Relaxed structures from a DFT study of randomly placed N atoms on C sites in TaC (Fm-3m); 2.9 per 100 lattice sites, or 6% of the C sites

They can include metastable forms, forms that only their symmetry keeps from distorting, and reference structures, such as a clean host or a free molecule. Many lattices were held, and may come from another functional. Learned potentials proposed many of the starting structures, and made any amorphous part.

A periodic cell (98 C, 6 N and 104 Ta atoms), relaxed in PBEsol with the lattice free:
208
Lattice="6.6657 -8.8824 6.6655 -11.0863 -6.6488 -0.0056 4.4376 -6.6633 -11.105" pbc="T T T"
C -4.43 -15.53 -8.888
Ta -4.428 -13.303 -8.886
C -2.215 -13.311 -8.88
Ta 0.001 -13.306 -8.88
C -4.425 -11.088 -8.89
Ta -2.215 -11.087 -8.933
C -0.001 -11.1 -8.885
Ta 2.218 -11.097 -8.889
C -2.219 -8.88 -8.887
Ta -0.001 -8.889 -8.876
C 2.222 -8.879 -8.885
Ta 4.44 -8.884 -8.892
Ta 2.227 -6.665 -8.879
C 4.44 -6.664 -8.879
Ta -2.198 -17.736 -6.669
C 0.022 -17.748 -6.654
Ta -4.422 -15.534 -6.664
C -2.202 -15.535 -6.662
Ta 0.014 -15.533 -6.71
C 2.222 -15.548 -6.653
Ta -2.202 -13.362 -6.662
C -4.422 -13.304 -6.667
C 0.004 -13.318 -6.66
C 4.447 -13.32 -6.664
Ta 6.669 -13.32 -6.667
C -6.659 -11.093 -6.657
Ta -4.476 -11.08 -6.681
N -2.208 -11.098 -6.669
Ta 0.061 -11.105 -6.667
C 2.227 -11.1 -6.664
Ta 4.422 -11.1 -6.663
C 6.654 -11.103 -6.667
C -4.426 -8.878 -6.665
C -0.002 -8.887 -6.664
Ta 2.218 -8.869 -6.672
C 4.442 -8.883 -6.665
Ta -2.214 -8.829 -6.673
Ta 0.005 -6.659 -6.663
C 2.22 -6.656 -6.657
Ta 2.222 -4.444 -6.707
Ta 2.217 -13.334 -6.647
Ta 4.438 -6.664 -6.646
C -2.205 -13.312 -4.452
C -4.424 -11.09 -4.454
Ta -4.434 -8.869 -4.455
C -2.214 -8.883 -4.453
C -4.431 -6.648 -4.452
Ta 0.012 -22.17 -4.445
C 0.02 -19.972 -4.447
Ta 2.233 -20.01 -4.435
Ta -0.038 -17.809 -4.446
Ta 4.49 -17.761 -4.435
C 6.667 -17.757 -4.443
C -2.2 -17.745 -4.442
N 2.22 -17.745 -4.444
C -4.423 -15.536 -4.444
Ta -2.251 -15.523 -4.448
N 0.017 -15.548 -4.443
Ta 2.276 -15.494 -4.436
C 4.446 -15.545 -4.443
Ta 6.648 -15.535 -4.442
C 8.876 -15.547 -4.441
Ta -4.426 -13.309 -4.444
Ta 0.01 -13.276 -4.447
C 2.222 -13.317 -4.444
Ta 4.435 -13.322 -4.442
C 6.66 -13.322 -4.439
Ta 8.889 -13.325 -4.442
Ta -6.598 -11.092 -4.429
Ta -2.229 -11.101 -4.396
C -0.009 -11.099 -4.448
Ta 2.218 -11.104 -4.437
C 4.453 -11.099 -4.44
Ta 6.689 -11.111 -4.445
C -6.657 -8.877 -4.45
Ta 0.002 -8.894 -4.446
C 2.23 -8.883 -4.445
Ta 4.459 -8.877 -4.436
Ta -2.213 -6.658 -4.442
C 0.008 -6.659 -4.443
Ta 2.218 -6.701 -4.439
C 4.436 -6.659 -4.441
Ta -0.047 -4.437 -4.446
N 2.219 -4.44 -4.438
Ta 2.225 -13.333 -2.268
Ta 4.432 -6.651 -2.266
Ta 0.024 -19.969 -2.223
Ta 2.232 -17.755 -2.185
Ta -2.198 -17.748 -2.217
C 0.02 -17.748 -2.237
Ta -4.428 -15.527 -2.219
C -2.199 -15.535 -2.231
Ta 0.025 -15.533 -2.178
C 2.225 -15.541 -2.228
Ta 4.432 -15.544 -2.221
C 6.666 -15.543 -2.222
C -4.433 -13.313 -2.216
Ta -2.201 -13.32 -2.241
C 0.016 -13.323 -2.222
C 4.442 -13.32 -2.218
Ta 6.658 -13.323 -2.213
C 8.882 -13.326 -2.223
C -6.652 -11.096 -2.224
Ta -4.441 -11.096 -2.225
C -2.211 -11.093 -2.219
Ta 0.02 -11.108 -2.222
C 2.228 -11.104 -2.213
Ta 4.44 -11.103 -2.217
C 6.663 -11.103 -2.221
C -8.866 -8.872 -2.234
Ta -6.651 -8.888 -2.23
C -4.43 -8.872 -2.223
Ta -2.213 -8.873 -2.23
C 0.005 -8.879 -2.223
Ta 2.229 -8.871 -2.218
C 4.445 -8.875 -2.212
C -6.652 -6.656 -2.229
Ta -4.437 -6.657 -2.225
C -2.211 -6.66 -2.224
C 2.227 -6.659 -2.223
Ta 0.017 -6.644 -2.227
Ta -2.208 -4.438 -2.227
C 0.011 -4.437 -2.228
Ta 2.227 -4.449 -2.174
Ta 0.007 -2.232 -2.221
C -2.204 -17.762 0.004
Ta 0.022 -17.758 -0.008
Ta 2.233 -15.582 -0.015
C -4.425 -15.527 -0.005
Ta -2.205 -15.547 -0.007
C 0.015 -15.527 -0.002
C 4.448 -15.532 0.001
Ta -4.362 -13.31 -0.002
C -2.21 -13.316 -0.004
Ta -0.056 -13.31 -0.005
N 2.221 -13.319 -0.004
Ta 4.491 -13.321 0.002
C 6.678 -13.322 0.005
C -4.434 -11.1 -0.001
Ta -2.208 -11.087 -0.001
C 0.016 -11.101 -0.002
Ta 2.235 -11.055 0.003
C 4.443 -11.11 -0.003
Ta 6.656 -11.102 0.007
Ta -6.652 -11.048 -0.018
Ta -8.867 -8.864 -0.014
C -6.647 -8.87 0
Ta -4.428 -8.879 0.01
C -2.208 -8.871 -0.001
Ta 0.014 -8.885 -0.003
C 2.229 -8.875 0
Ta 4.442 -8.927 0.006
Ta -6.643 -6.664 0.003
C -4.423 -6.659 -0.002
Ta -2.203 -6.651 -0.006
C 0.003 -6.663 -0.002
Ta 2.186 -6.671 -0.005
N 4.452 -6.664 0.002
C -8.867 -6.65 -0.004
C -6.657 -4.436 -0.005
Ta -4.439 -4.439 -0.014
C -2.213 -4.437 -0.004
Ta 0.013 -4.439 -0.003
C 2.225 -4.444 0.003
Ta -2.23 -2.223 0.006
C -0.004 -2.209 -0.001
Ta -2.202 -17.71 2.22
Ta -4.434 -15.533 2.213
C -2.206 -15.537 2.22
Ta 0.021 -15.531 2.199
C -4.432 -13.314 2.212
Ta -2.204 -13.328 2.233
C 0.026 -13.317 2.218
C 4.443 -13.319 2.22
C -6.642 -11.097 2.205
Ta -4.431 -11.1 2.228
C -2.209 -11.099 2.216
Ta 0.011 -11.101 2.219
C 2.227 -11.103 2.215
Ta 4.448 -11.098 2.215
C 6.671 -11.105 2.226
Ta -6.647 -8.876 2.227
C -4.427 -8.872 2.216
Ta -2.209 -8.875 2.23
C 0.01 -8.877 2.221
Ta 2.235 -8.875 2.221
C 4.445 -8.874 2.218
C -2.208 -6.655 2.221
Ta 0.017 -6.655 2.222
C 2.229 -6.66 2.216
C 0.004 -4.438 2.221
Ta 2.231 -4.446 2.207
Ta 2.248 -13.318 2.264
Ta 4.434 -6.66 2.268
C -4.421 -15.534 4.439
Ta -2.204 -15.528 4.442
Ta -4.424 -13.304 4.433
C -2.209 -13.31 4.45
C 2.233 -13.32 4.441
Ta -2.206 -11.094 4.397
C 0.005 -11.094 4.447
Ta 2.222 -11.099 4.43
C 4.446 -11.099 4.444
Ta 0 -8.886 4.44
C 2.225 -8.879 4.441
Ta 4.45 -8.883 4.435
C 4.445 -6.658 4.447
Ta 0.006 -13.305 4.456

A periodic cell (98 C, 6 N and 104 Ta atoms), relaxed in PBEsol with the lattice free:
208
Lattice="-11.0949 0.0006 -6.6563 -4.4476 8.8653 8.8902 4.4477 8.8669 -8.8919" pbc="T T T"
C -6.655 8.874 -13.325
Ta -4.476 8.865 -13.334
C -8.865 4.434 -11.096
C -6.652 6.644 -11.1
Ta -4.426 6.645 -11.12
Ta -6.656 8.859 -11.102
C -4.427 8.866 -11.111
Ta -2.209 8.859 -11.059
C 0.004 8.867 -11.116
Ta -8.863 11.097 -11.06
C -6.648 11.081 -11.107
Ta -4.431 11.087 -11.104
Ta -8.917 4.412 -8.88
N -6.649 4.439 -8.884
C -8.867 6.642 -8.878
C -4.44 6.644 -8.89
Ta -6.655 6.703 -8.884
Ta -2.217 6.653 -8.893
Ta -8.87 8.877 -8.88
C -6.651 8.874 -8.876
Ta -4.436 8.866 -8.883
C -2.214 8.868 -8.886
Ta 0.012 8.871 -8.889
C 2.228 8.871 -8.884
C -8.874 11.083 -8.873
Ta -6.662 11.069 -8.925
C -4.435 11.081 -8.879
Ta -2.201 11.091 -8.898
Ta -8.862 13.263 -8.878
C -6.654 13.296 -8.882
Ta -8.866 2.218 -6.657
C -6.653 2.213 -6.659
C -8.875 4.437 -6.664
C -4.439 4.437 -6.668
Ta -2.216 4.429 -6.674
C -6.652 6.644 -6.667
C -2.22 6.647 -6.666
C -11.092 6.65 -6.659
Ta -8.864 6.653 -6.662
Ta -4.442 6.651 -6.664
Ta 0 6.651 -6.661
C 2.228 6.655 -6.666
Ta -6.662 8.827 -6.658
Ta 2.236 8.823 -6.669
Ta -11.09 8.862 -6.655
C -8.875 8.874 -6.66
C -4.438 8.871 -6.662
Ta -2.21 8.859 -6.679
C 0.016 8.868 -6.666
Ta -8.911 11.091 -6.665
N -6.647 11.1 -6.652
Ta -4.377 11.086 -6.655
C -2.216 11.083 -6.665
Ta -0.055 11.08 -6.67
N 2.221 11.085 -6.665
C -8.866 13.299 -6.66
C -4.442 13.293 -6.658
Ta -2.214 13.308 -6.665
Ta -6.663 13.365 -6.709
C -11.087 15.518 -6.663
C -6.66 15.528 -6.661
Ta -6.657 4.436 -6.62
Ta -11.081 13.306 -6.648
Ta -8.861 15.508 -6.612
Ta -6.663 2.248 -4.451
C 2.223 8.874 -4.453
C 0.007 11.082 -4.453
Ta -6.657 15.499 -4.454
Ta -11.055 2.223 -4.422
C -8.871 2.207 -4.435
C -4.444 2.207 -4.439
C -11.098 4.431 -4.428
Ta -8.879 4.424 -4.443
C -6.661 4.438 -4.438
Ta -4.442 4.42 -4.446
C -2.217 4.435 -4.446
Ta 0.012 4.433 -4.444
Ta -11.106 6.647 -4.43
C -8.882 6.65 -4.438
C -4.432 6.648 -4.442
Ta -2.213 6.65 -4.442
Ta 2.218 6.648 -4.433
Ta -6.653 6.663 -4.443
C 0.001 6.651 -4.445
C -11.094 8.863 -4.432
Ta -8.866 8.879 -4.441
C -6.656 8.872 -4.443
Ta -4.444 8.876 -4.443
C -2.218 8.863 -4.448
Ta 0.011 8.869 -4.445
Ta -6.655 11.04 -4.395
Ta -11.093 11.073 -4.428
C -8.869 11.091 -4.444
C -4.445 11.092 -4.448
Ta -2.224 11.076 -4.432
C -11.099 13.299 -4.436
Ta -8.911 13.3 -4.44
N -6.654 13.29 -4.448
Ta -4.395 13.304 -4.447
C -2.212 13.298 -4.445
Ta 0.003 13.299 -4.446
C 2.215 13.3 -4.443
Ta -11.084 15.522 -4.438
C -8.869 15.517 -4.436
C -4.443 15.518 -4.441
Ta -11.097 13.299 -2.254
C -6.663 2.205 -2.227
Ta -4.448 2.215 -2.217
C -2.215 2.218 -2.217
Ta 0.014 2.21 -2.221
Ta -11.114 4.438 -2.198
C -8.88 4.435 -2.212
Ta -6.65 4.423 -2.23
C -4.432 4.434 -2.22
Ta -2.21 4.441 -2.218
C 0 4.434 -2.219
Ta -8.88 6.646 -2.223
C -6.662 6.648 -2.218
Ta -4.443 6.649 -2.222
C -11.097 6.654 -2.203
C -2.216 6.651 -2.213
Ta 0.011 6.655 -2.23
Ta -11.108 8.872 -2.205
C -8.878 8.864 -2.213
Ta -6.65 8.871 -2.224
C -4.435 8.864 -2.216
Ta -2.225 8.863 -2.223
C 0.001 8.868 -2.22
Ta -13.311 11.085 -2.215
C -11.096 11.089 -2.204
Ta -8.879 11.089 -2.22
C -6.661 11.092 -2.222
Ta -4.443 11.082 -2.231
C -2.215 11.08 -2.214
Ta 0.009 11.088 -2.231
C -8.882 13.299 -2.216
Ta -6.663 13.313 -2.185
C -4.442 13.298 -2.224
Ta -2.218 13.295 -2.224
C 0.01 13.306 -2.219
C -6.652 15.518 -2.233
Ta -4.427 15.516 -2.224
C -2.22 15.514 -2.221
Ta -0.046 15.514 -2.223
Ta 0.002 0.003 -0.003
C -4.435 2.217 0.007
Ta -2.226 2.214 -0.043
C -0.005 2.217 0.009
Ta -8.894 4.425 0.019
C -6.664 4.436 -0.001
Ta -4.432 4.429 0.007
C -2.218 4.427 0.007
Ta -0.004 4.43 0.006
Ta -6.669 6.647 0.004
C -4.447 6.649 0.002
Ta -2.227 6.647 0.018
N -13.329 6.655 0.007
Ta -11.056 6.652 0.023
C -8.878 6.653 0.004
Ta -13.316 8.922 0.018
C -11.103 8.86 0.004
Ta -8.888 8.879 0.016
C -6.663 8.864 0
Ta -4.436 8.869 0.004
C -2.217 8.866 0.001
Ta -11.107 11.047 0.02
C -13.318 11.088 0.009
C -8.887 11.089 0.003
Ta -6.661 11.075 -0.013
C -4.435 11.081 0
Ta -2.209 11.084 0.004
C 0.001 11.082 -0.001
Ta -8.835 13.297 0.005
C -6.66 13.298 0.002
Ta -4.457 13.294 -0.005
C -2.223 13.3 0.003
C -4.44 15.515 0.003
Ta -2.22 15.518 -0.005
C -4.439 4.427 2.225
Ta -2.221 4.466 2.229
Ta -8.902 6.641 2.236
Ta -4.429 6.647 2.227
C -2.22 6.648 2.222
C -6.663 6.652 2.226
Ta -11.107 8.85 2.188
C -13.321 8.857 2.231
C -8.883 8.865 2.234
Ta -6.661 8.868 2.223
C -4.444 8.867 2.225
Ta -2.227 8.854 2.229
Ta -8.891 11.086 2.227
C -6.665 11.081 2.225
Ta -4.444 11.085 2.228
C -2.222 11.083 2.222
C -4.44 13.3 2.222
Ta -2.216 13.317 2.231
Ta -6.671 6.649 4.448
Ta -2.218 6.637 4.402
Ta -8.838 8.863 4.445
C -6.66 8.867 4.449
Ta -4.45 8.864 4.446
C -4.445 11.083 4.446
C -4.441 6.649 4.453
N -11.105 8.85 4.455
C -2.232 8.858 4.455
Ta -6.671 11.087 4.462
Ta -6.672 8.865 6.679
C -4.443 8.858 6.668

A periodic cell (98 C, 6 N and 104 Ta atoms), relaxed in PBEsol with the lattice free:
208
Lattice="-0.0001 -8.8723 8.8724 -4.448 8.8809 8.8811 -13.3216 -2.2147 -2.2145" pbc="T T T"
C -13.32 -2.217 0
Ta -11.098 -2.214 0.006
C -8.883 -2.215 0.003
Ta -6.669 -2.205 0.008
Ta -13.323 -0.003 -0.001
Ta -8.885 0.01 0.012
Ta -4.442 0.001 0.009
C -13.319 -4.441 2.228
Ta -11.118 -4.439 2.225
C -8.886 -4.432 2.222
Ta -6.658 -4.432 2.239
Ta -13.339 -2.212 2.222
C -11.102 -2.217 2.222
Ta -8.869 -2.212 2.216
C -6.653 -2.21 2.234
Ta -4.441 -2.208 2.177
C -2.229 -2.223 2.216
Ta -0.01 -2.216 2.224
C -13.319 0.008 2.221
Ta -11.124 0.002 2.225
C -8.891 0.008 2.224
Ta -6.655 0.016 2.229
C -4.439 0.004 2.227
Ta -2.227 0.003 2.216
C -11.105 2.224 2.225
C -2.226 2.219 2.224
Ta -11.055 -6.659 4.439
Ta -6.674 -6.652 4.443
N -13.325 -6.65 4.438
C -8.878 -6.648 4.441
Ta -4.43 -4.481 4.435
Ta -13.324 -4.384 4.44
C -11.111 -4.439 4.441
Ta -8.893 -4.427 4.448
C -6.657 -4.424 4.442
C -2.214 -4.425 4.443
C -13.316 -2.215 4.443
Ta -11.082 -2.214 4.44
C -8.888 -2.216 4.443
N -4.445 -2.209 4.443
Ta -2.17 -2.224 4.438
Ta -13.338 -0.012 4.445
C -11.102 0.01 4.442
Ta -8.863 -0.006 4.436
C -6.651 0.016 4.448
Ta -4.447 -0.001 4.434
C -2.238 -0.005 4.433
Ta -15.546 2.22 4.436
C -13.32 2.221 4.439
C -8.891 2.223 4.443
Ta -6.714 2.234 4.44
N -4.437 2.216 4.439
Ta -2.167 2.208 4.445
C -15.544 4.445 4.447
C -11.107 4.444 4.444
C -6.66 4.429 4.445
C -2.228 4.428 4.438
Ta -6.716 -2.199 4.455
Ta -11.096 2.232 4.452
Ta -13.332 4.444 4.451
Ta -6.642 -4.433 6.613
Ta -2.282 -4.436 6.647
Ta -2.233 0.003 6.646
Ta -6.661 4.449 6.63
C -13.324 -8.864 6.651
Ta -11.104 -8.861 6.651
C -8.878 -8.872 6.658
Ta -6.653 -8.861 6.651
C -2.21 -6.651 6.652
Ta -13.329 -6.646 6.703
C -11.115 -6.649 6.652
Ta -8.894 -6.647 6.667
C -6.664 -6.645 6.663
Ta -4.433 -6.65 6.669
C -13.326 -4.433 6.654
Ta -11.099 -4.436 6.655
C -8.869 -4.432 6.667
C -4.451 -4.423 6.656
C -15.543 -2.209 6.662
Ta -13.328 -2.217 6.659
C -11.107 -2.212 6.663
Ta -8.883 -2.215 6.672
C -6.659 -2.219 6.66
Ta -4.441 -2.205 6.712
C -2.219 -2.221 6.65
Ta -15.535 0.014 6.651
C -13.323 0.007 6.663
Ta -11.11 0.01 6.658
C -8.89 0.01 6.663
Ta -6.662 -0.003 6.673
C -4.444 0.006 6.651
C -15.55 2.226 6.661
Ta -13.332 2.234 6.664
C -11.105 2.223 6.664
Ta -8.875 2.231 6.668
C -6.659 2.223 6.658
Ta -4.448 2.214 6.698
C -2.235 2.221 6.654
Ta -15.542 4.438 6.658
C -13.327 4.449 6.663
Ta -11.111 4.439 6.662
C -8.889 4.444 6.666
C -4.443 4.436 6.662
C -15.547 6.665 6.664
Ta -13.335 6.664 6.67
Ta -8.885 6.658 6.668
Ta -6.67 -2.167 8.836
C -11.103 -8.868 8.874
C -6.664 -8.868 8.874
C -2.218 -8.871 8.87
C -13.324 -6.651 8.876
Ta -11.086 -6.652 8.871
Ta -6.671 -6.693 8.876
C -8.875 -6.642 8.878
C -4.45 -6.644 8.875
Ta -2.22 -6.647 8.865
C -15.535 -4.429 8.879
Ta -13.319 -4.426 8.874
C -11.112 -4.431 8.879
Ta -8.934 -4.423 8.88
N -6.664 -4.423 8.892
Ta -4.394 -4.425 8.878
C -2.209 -4.433 8.87
Ta -15.561 -2.211 8.884
C -13.324 -2.206 8.878
Ta -11.088 -2.211 8.883
C -8.873 -2.217 8.887
C -4.456 -2.221 8.888
Ta -2.23 -2.221 8.865
C -15.547 0.006 8.879
Ta -13.331 0.014 8.882
C -11.111 0.009 8.881
Ta -8.889 -0.004 8.89
C -6.665 0.008 8.881
Ta -4.439 -0.008 8.878
Ta -15.539 2.228 8.887
C -13.326 2.227 8.883
Ta -11.113 2.23 8.877
C -8.895 2.224 8.882
Ta -6.674 2.211 8.881
C -4.444 2.221 8.878
C -15.55 4.449 8.882
Ta -13.324 4.44 8.88
Ta -8.888 4.448 8.89
C -6.667 4.438 8.874
Ta -4.448 4.448 8.895
C -11.106 4.451 8.888
C -8.891 6.664 8.878
Ta -6.664 6.658 8.872
C -4.444 6.662 8.878
Ta -4.448 -6.651 11.049
Ta -13.327 -6.644 11.083
Ta -8.879 -6.642 11.089
C -6.659 -6.643 11.093
Ta -15.558 -4.437 11.106
C -13.325 -4.431 11.098
Ta -11.091 -4.424 11.102
C -8.87 -4.425 11.09
C -4.456 -4.437 11.092
Ta -2.244 -4.437 11.099
C -15.539 -2.209 11.097
Ta -13.328 -2.212 11.1
C -11.116 -2.208 11.098
Ta -8.928 -2.213 11.103
N -6.667 -2.211 11.094
Ta -4.4 -2.221 11.082
Ta -15.562 0.021 11.109
C -13.327 0.009 11.096
Ta -11.093 0.01 11.104
C -8.875 0.003 11.103
Ta -6.67 0.045 11.057
C -4.459 -0.002 11.1
C -15.557 2.23 11.107
Ta -13.337 2.232 11.098
C -11.112 2.229 11.099
Ta -8.885 2.222 11.101
C -6.667 2.217 11.105
Ta -4.445 2.221 11.093
Ta -6.679 4.431 11.113
C -4.448 4.443 11.095
C -8.892 4.452 11.105
Ta -6.657 -4.466 11.159
Ta -8.88 -4.415 13.308
Ta -4.444 -4.386 13.307
Ta -15.554 -2.201 13.314
C -13.323 -2.208 13.322
Ta -11.09 -2.218 13.314
C -8.873 -2.194 13.317
C -4.457 -2.211 13.3
C -15.549 0.014 13.321
Ta -13.327 0.008 13.315
C -11.112 0.006 13.32
Ta -8.924 0.029 13.309
N -6.666 -0.003 13.307
Ta -4.399 -0.014 13.315
C -8.89 2.228 13.323
C -4.455 2.214 13.315
Ta -6.663 2.276 13.328
Ta -4.449 4.432 13.267
Ta -6.668 -2.267 13.352
Ta -17.761 -2.208 15.533
C -11.11 -2.206 15.537
C -6.663 -2.201 15.531
Ta -4.441 -2.198 15.519
C -8.884 0.01 15.534
C -4.456 0.008 15.53
Ta -4.444 2.184 15.527
Ta -6.675 0.019 15.571
